Relaxed structures from a DFT study of CHC adsorbed on Si/Ti-terminated Ti5Si3(0001)

They can include metastable forms and reference structures, such as a clean host or a free molecule. Learned potentials proposed many of the starting structures, and made any amorphous part.

A slab (C2HSi36Ti54, net moment 1 μB), relaxed in rev-vdW-DF2 with the first 48 atoms held:
93
Lattice="12.894 0 0 -6.447 11.1665 0 0 0 22.5" pbc="T T F"
Si 6.447 0.807 6
Si 2.525 1.458 6
Si 10.369 1.458 6
Ti 0 1.858 6
Ti 4.838 2.793 6
Ti 8.056 2.793 6
Si 0 4.529 6
Si 3.922 5.18 6
Si 8.972 5.18 6
Ti 6.447 5.58 6
Ti -1.609 6.515 6
Ti 1.609 6.515 6
Si 6.447 8.251 6
Si -2.525 8.902 6
Si 2.525 8.902 6
Ti 0 9.303 6
Ti -4.838 10.237 6
Ti 4.838 10.237 6
Ti 4.298 0 7.276
Ti 8.596 0 7.276
Ti -2.149 3.722 7.276
Ti 2.149 3.722 7.276
Ti -4.298 7.444 7.276
Ti 4.298 7.444 7.276
Ti 1.609 0.929 8.552
Ti 11.285 0.929 8.552
Ti 6.447 1.864 8.552
Si 3.922 2.264 8.552
Si 8.972 2.264 8.552
Si 0 2.915 8.552
Ti 4.838 4.651 8.552
Ti 8.056 4.651 8.552
Ti 0 5.586 8.552
Si -2.525 5.987 8.552
Si 2.525 5.987 8.552
Si 6.447 6.637 8.552
Ti -1.609 8.373 8.552
Ti 1.609 8.373 8.552
Ti 6.447 9.308 8.552
Si -3.922 9.709 8.552
Si 3.922 9.709 8.552
Si 0 10.36 8.552
Ti 4.298 0 9.829
Ti 8.596 0 9.829
Ti -2.149 3.722 9.829
Ti 2.149 3.722 9.829
Ti -4.298 7.444 9.829
Ti 4.298 7.444 9.829
Ti 4.861 2.822 11.008
Ti 8.033 2.822 11.008
Si 6.447 0.789 11.137
Si 2.573 1.488 11.139
Si 10.321 1.489 11.138
Ti 0 1.832 11.095
Si 0 4.518 11.055
Si 3.88 5.204 11.106
Si 9.013 5.203 11.105
Ti 6.447 5.554 11.102
Ti -1.577 6.542 11.07
Ti 1.576 6.542 11.069
Si 6.447 8.237 11.084
Si -2.553 8.915 11.085
Si 2.552 8.914 11.084
Ti 0 9.275 11.091
Ti -4.856 10.27 11.082
Ti 4.856 10.27 11.083
Ti -2.068 3.752 12.534
Ti 2.067 3.752 12.534
Ti 4.313 7.461 12.534
Ti 8.581 7.459 12.534
Ti -2.135 11.104 12.544
Ti 2.136 11.103 12.545
Ti 0 5.594 13.449
Ti 6.447 9.319 13.449
Ti 1.579 0.91 13.482
Ti 11.314 0.91 13.481
Si 3.85 2.227 13.491
Si 9.045 2.226 13.491
Ti 4.844 4.606 13.504
Ti 8.05 4.606 13.504
Ti -1.635 8.39 13.472
Ti 1.635 8.39 13.473
Ti 6.447 2.072 13.581
Si 2.499 6.014 13.649
Si -2.498 6.015 13.651
Si 6.447 6.588 13.707
Si -3.965 9.722 13.702
Si 3.965 9.723 13.705
Si 0 10.312 13.708
Si 0 2.863 13.76
C 6.448 3.732 14.616
C 6.448 5.091 14.988
H 6.448 5.43 16.034

A slab (C2HSi36Ti54, net moment 1.7 μB), relaxed in rev-vdW-DF2 with the first 48 atoms held:
93
Lattice="12.894 0 0 -6.447 11.1665 0 0 0 22.5" pbc="T T F"
Si 6.447 0.807 6
Si 2.525 1.458 6
Si 10.369 1.458 6
Ti 0 1.858 6
Ti 4.838 2.793 6
Ti 8.056 2.793 6
Si 0 4.529 6
Si 3.922 5.18 6
Si 8.972 5.18 6
Ti 6.447 5.58 6
Ti -1.609 6.515 6
Ti 1.609 6.515 6
Si 6.447 8.251 6
Si -2.525 8.902 6
Si 2.525 8.902 6
Ti 0 9.303 6
Ti -4.838 10.237 6
Ti 4.838 10.237 6
Ti 4.298 0 7.276
Ti 8.596 0 7.276
Ti -2.149 3.722 7.276
Ti 2.149 3.722 7.276
Ti -4.298 7.444 7.276
Ti 4.298 7.444 7.276
Ti 1.609 0.929 8.552
Ti 11.285 0.929 8.552
Ti 6.447 1.864 8.552
Si 3.922 2.264 8.552
Si 8.972 2.264 8.552
Si 0 2.915 8.552
Ti 4.838 4.651 8.552
Ti 8.056 4.651 8.552
Ti 0 5.586 8.552
Si -2.525 5.987 8.552
Si 2.525 5.987 8.552
Si 6.447 6.637 8.552
Ti -1.609 8.373 8.552
Ti 1.609 8.373 8.552
Ti 6.447 9.308 8.552
Si -3.922 9.709 8.552
Si 3.922 9.709 8.552
Si 0 10.36 8.552
Ti 4.298 0 9.829
Ti 8.596 0 9.829
Ti -2.149 3.722 9.829
Ti 2.149 3.722 9.829
Ti -4.298 7.444 9.829
Ti 4.298 7.444 9.829
Ti -1.57 6.536 11.026
Ti 0.001 9.258 11.026
Si 6.451 0.747 11.133
Si 2.551 1.48 11.092
Si 10.35 1.468 11.073
Ti 0.005 1.827 11.078
Ti 4.878 2.791 11.075
Ti 8.03 2.808 11.079
Si 0.002 4.494 11.09
Si 3.909 5.187 11.091
Si 9.025 5.206 11.133
Ti 6.469 5.547 11.075
Ti 1.598 6.522 11.093
Si 6.44 8.217 11.092
Si -2.55 8.917 11.106
Si 2.556 8.917 11.09
Ti 4.867 10.249 11.078
Ti -4.867 10.254 11.09
Ti 4.249 0.006 12.54
Ti 8.651 0.011 12.538
Ti 10.763 3.669 12.538
Ti 2.15 3.756 12.534
Ti 4.269 7.427 12.534
Ti 8.566 7.484 12.54
Ti 1.637 0.936 13.47
Ti 11.275 0.934 13.461
Ti 6.443 1.907 13.468
Ti 4.847 4.646 13.455
Ti 8.017 4.633 13.469
Ti -0.049 5.577 13.517
Si -2.59 5.952 13.527
Ti -1.507 8.314 13.486
Ti 1.592 8.42 13.517
Ti 6.455 9.281 13.47
Si -0.002 10.433 13.527
Si 3.944 2.29 13.671
Si 8.937 2.284 13.7
Si 0.013 2.861 13.683
Si 6.436 6.606 13.671
Si -3.951 9.726 13.719
Si 3.976 9.724 13.684
Si 2.499 6.001 13.79
C 1.146 6.782 14.74
C -0.052 7.474 14.772
H -0.565 7.77 15.716
